Relaxed surfaces of Sr3Sc2O6 (R-3c)

Miller indices refer to the conventional cell with roughly a = 9.8 Å, c = 11.2 Å. A slab's termination, or an adsorbate's site, needn't be the most stable one. Unless it was free, the lattice is the bulk crystal's, which may come from another functional.

A (11-20) slab (36 O, 12 Sc and 18 Sr atoms), relaxed in r2SCAN:
66
Lattice="6.7997 0 0 -0.6252 9.3717 0 0 0 28.7944" pbc="T T F"
Sr 0.835 0.618 7.921
Sr 2.252 4.068 7.921
O 0.162 6.059 7.965
O 2.3 7.999 7.965
Sr 4.631 7.029 8.347
O 3.008 1.878 8.576
O 0.079 2.808 8.576
O 5.475 0.222 8.851
O 4.412 4.464 8.851
Sc 4.943 2.343 9.441
Sc 6.406 4.711 9.381
Sc 1.231 7.029 9.443
Sc 2.855 9.347 9.381
O 1.62 4.986 10.089
O 0.842 9.072 10.089
O 6.086 6.503 10.475
O 3.175 7.555 10.475
Sr 1.544 2.343 10.865
O 4.052 1.203 11.026
O 5.835 3.483 11.026
Sr 3.798 5.324 11.299
Sr 5.464 8.734 11.299
Sr 0.381 5.341 12.582
Sr 2.081 8.717 12.582
O 0.609 1.207 12.799
O 2.478 3.479 12.799
Sr 4.943 2.343 13.022
O 2.734 6.525 13.471
O -0.272 7.532 13.471
O 5.043 5.004 13.729
O 4.219 9.054 13.729
Sc 0 0 14.397
Sc 1.544 2.343 14.404
Sc 3.087 4.686 14.397
Sc 4.631 7.029 14.39
O 1.955 0.318 15.066
O 1.132 4.368 15.066
O 6.447 1.839 15.323
O 3.44 2.847 15.323
Sr 1.231 7.029 15.773
O 3.697 5.893 15.996
O 5.565 8.165 15.996
Sr 4.094 0.655 16.212
Sr 5.793 4.031 16.212
Sr 0.711 0.638 17.495
Sr 2.376 4.048 17.495
O 0.339 5.889 17.768
O 2.123 8.169 17.768
Sr 4.631 7.029 17.929
O 2.999 1.817 18.319
O 0.088 2.869 18.319
O 5.332 0.3 18.705
O 4.555 4.386 18.705
Sc 3.319 0.025 19.413
Sc 4.943 2.343 19.351
Sc -0.232 4.661 19.413
Sc 1.231 7.029 19.353
O 1.763 4.908 19.944
O 0.699 9.149 19.944
O 6.095 6.564 20.219
O 3.167 7.494 20.219
Sr 1.544 2.343 20.448
O 3.875 1.373 20.83
O 6.012 3.313 20.83
Sr 3.922 5.304 20.874
Sr 5.339 8.754 20.874

A (12-32) slab (48 O, 16 Sc and 24 Sr atoms), relaxed in r2SCAN:
88
Lattice="9.3926 0 0 -0.4526 11.948 0 0 0 26.7116" pbc="T T F"
Sc 6.339 6.926 8.034
O 7.125 8.831 7.95
O 8.175 6.128 8.053
O 4.637 5.958 8.245
Sr 8.837 10.664 8.197
Sr 1.414 5.591 8.53
O 0.899 8.781 8.565
O 0.487 3.441 8.917
Sr 4.714 3.652 8.865
O 6.85 2.743 9.018
Sc 8.593 7.815 9.14
Sc 8.538 1.779 9.15
O 1.128 0.691 9.329
O 7.243 11.893 9.532
Sr 2.838 11.649 9.724
O 6.647 7.176 10.041
Sr 6.036 9.772 9.992
O 3.489 9.13 10.068
Sr 7.864 4.715 10.194
Sc 1.545 2.596 10.385
O 2.679 4.584 10.361
O 3.644 1.964 10.48
O 0.449 6.808 10.479
Sc 1.404 8.746 10.553
O 8.648 9.359 10.581
Sr 4.343 6.649 10.715
O 8.908 2.165 11.099
O 5.608 4.304 11.182
Sr 6.249 1.548 11.301
Sr 8.839 11.551 11.611
O 1.741 10.621 11.658
O 4.719 11.369 11.696
Sc 3.74 3.622 11.883
Sc 3.592 9.634 12.073
Sr 7.672 7.778 12.362
O 2.402 7.964 12.363
O 5.46 8.806 12.426
O 1.927 2.935 12.535
Sr 1.342 5.747 12.516
O 8.1 4.963 12.652
O 3.927 5.288 13.108
Sr 3.196 0.644 13.22
Sc 6.004 4.587 13.241
O 7.352 0.562 13.355
O 4.927 2.706 13.356
Sr 9.083 2.624 13.492
Sc 5.821 10.629 13.471
O 7.899 9.927 13.603
O 3.726 10.252 14.06
O 0.959 0.333 14.177
Sr 1.092 9.468 14.196
O 6.366 6.41 14.286
O 0.031 7.251 14.349
Sr 4.153 7.437 14.35
Sc 8.234 5.581 14.638
Sc 8.086 11.593 14.829
O 7.107 3.847 15.015
Sr 2.986 3.664 15.101
O 0.692 4.594 15.053
Sr 6.029 1.72 15.411
O 6.217 10.911 15.53
O 3.371 1.102 15.613
Sr 7.483 8.566 15.996
O 3.178 5.856 16.131
O 8.635 1.304 16.232
Sc 1.029 6.47 16.159
O 1.984 8.407 16.233
Sc 1.341 0.671 16.327
O -0.246 10.632 16.351
Sr 3.962 10.5 16.517
O 8.337 6.085 16.643
Sr 5.79 5.444 16.72
O 5.179 8.039 16.671
Sr 8.988 3.566 16.988
O 4.583 3.322 17.18
O 1.758 2.576 17.383
Sc 3.74 1.488 17.561
Sc 3.233 7.4 17.572
O 5.429 0.525 17.693
Sr 7.112 11.563 17.847
O 1.946 11.774 17.795
O 1.534 6.434 18.146
Sr 1.019 9.625 18.182
Sr 2.989 4.551 18.515
O 7.189 9.258 18.467
Sc 5.487 8.29 18.678
O 3.651 9.088 18.659
O 4.701 6.385 18.761

A (10-11) slab (24 O, 8 Sc and 12 Sr atoms), relaxed in r2SCAN with the first 17 atoms held:
44
Lattice="6.7997 0 0 -0.3126 6.7925 0 0 0 28.3142" pbc="T T F"
O 4.736 3.598 11.628
Sc 2.775 2.905 11.852
O 0.814 2.212 12.076
O 2.427 4.853 12.533
Sr 5.456 1.171 12.611
O 6.209 5.551 13.266
Sr 2.057 0.188 13.548
Sc 4.318 4.522 13.548
O 3.377 2.585 13.83
Sr 0.918 3.539 14.485
O 3.901 6.395 14.562
O -0.023 1.336 15.02
Sc 5.862 6.138 15.244
O 5.26 4.147 15.468
O 1.023 5.881 15.926
Sr 4.318 1.945 16.004
O 1.86 2.898 16.659
Sr 1.087 3.839 7.943
O 4.486 0.259 8.158
O 0.298 1.705 8.429
Sc 5.979 6.545 8.471
O 5.746 4.516 8.697
Sr 4.71 2.337 9.246
O 1.241 6.102 9.272
O 2.314 3.198 9.844
Sc 1.269 1.165 10.122
Sr 3.481 5.672 10.067
O 6.151 0.222 10.513
Sr 0.083 4.67 11.054
O 3.156 0.932 11.328
Sr 3.205 5.278 16.823
Sc 0.921 0.952 16.854
O 5.558 6.691 17.238
Sr 6.579 4.308 17.751
O 2.799 0.625 18.001
O 4.485 3.228 18.271
Sc 2.382 2.546 18.707
O 0.517 1.778 18.904
Sr 5.093 0.799 19.287
O 2.429 4.657 19.38
Sc 4.216 4.026 20.06
O 5.725 5.371 20.073
Sr 1.235 6.584 20.102
O 3.414 2.185 20.509

A (11-23) slab (48 O, 16 Sc and 24 Sr atoms), relaxed in r2SCAN with the first 36 atoms held:
88
Lattice="6.7997 0 0 0.3126 15.4785 0 0 0 27.7866" pbc="T T F"
O 2.809 4.778 11.597
Sr 4.318 7.121 11.81
Sr 6.893 12.723 11.81
O 3.901 1.152 12.041
Sc 5.862 0.431 12.143
Sr 1.744 2.323 12.066
Sr 3.493 14.017 12.221
O 1.336 15.188 12.246
Sr 5.144 3.617 12.477
Sr 0.918 9.219 12.477
O 2.427 11.562 12.69
Sc 4.318 10.513 12.888
O 1.86 7.005 12.961
O 0.501 4.588 13.132
O 5.26 8.65 13.483
Sc 2.462 5.118 13.632
O 5.827 14.458 13.61
O 6.209 11.256 13.655
O 6.464 1.585 13.781
O 4.423 5.648 14.132
O 3.064 3.23 14.303
Sc 0.918 15.2 14.376
O 2.809 14.151 14.574
Sr 4.006 1.016 14.788
Sr 6.58 6.618 14.788
O 3.901 10.525 15.018
Sr 1.744 11.696 15.043
Sc 5.862 9.804 15.121
Sr 3.18 7.912 15.199
O 1.023 9.083 15.223
Sr 0.606 3.114 15.454
Sr 5.144 12.99 15.454
O 2.115 5.457 15.667
O 1.547 0.9 15.938
Sc 4.006 4.408 15.865
O 0.501 13.961 16.11
O 6.847 8.345 8.063
O 6.884 13.202 8.055
O 3.201 10.884 8.594
Sc 1.345 11.877 8.591
O 3.48 15.368 8.768
Sr 4.592 13.303 8.85
Sr 2.212 8.448 8.985
Sr 0.464 3.43 9.089
Sc 6.297 6.812 9.082
O 4.311 7.157 9.204
O 1.338 5.746 9.256
Sr 3.564 4.817 9.403
Sr 5.399 9.711 9.442
Sr 1.114 15.095 9.365
O 2.625 2.541 9.691
Sc 4.084 1.083 9.957
O 2.16 13.039 10.037
O 0.788 10.668 10.101
O 6.139 1.801 10.364
O 5.893 4.942 10.467
O 5.585 14.664 10.609
Sc 2.824 11.183 10.703
O 6.757 7.621 10.867
O 4.741 11.712 11.136
O 3.358 9.302 11.281
Sc 0.904 5.833 11.418
O 4.936 2.545 16.374
O 5.523 8.334 16.535
O 5.891 5.13 16.62
Sc 2.396 14.51 16.601
O 6.463 10.961 16.728
O 4.447 14.978 17.112
Sc 0.639 8.982 17.303
O 3.02 12.603 17.282
O 2.497 7.948 17.529
Sr 6.312 0.523 17.852
Sr 1.409 5.488 17.917
O 0.641 3.059 18.014
O 3.635 4.474 17.96
Sc 5.457 3.437 18.138
Sr 4.189 10.462 18.111
Sr 2.732 1.833 18.292
Sr 4.853 6.931 18.375
Sr 0.646 12.355 18.468
O 2.037 14.842 18.647
Sc 3.896 13.804 18.667
O 1.577 10.197 18.756
O 0.343 7.54 18.906
O 4.902 1.894 19.172
O 5.2 12.561 19.215
Sc 2.08 8.494 19.544
O 3.939 8.597 19.821
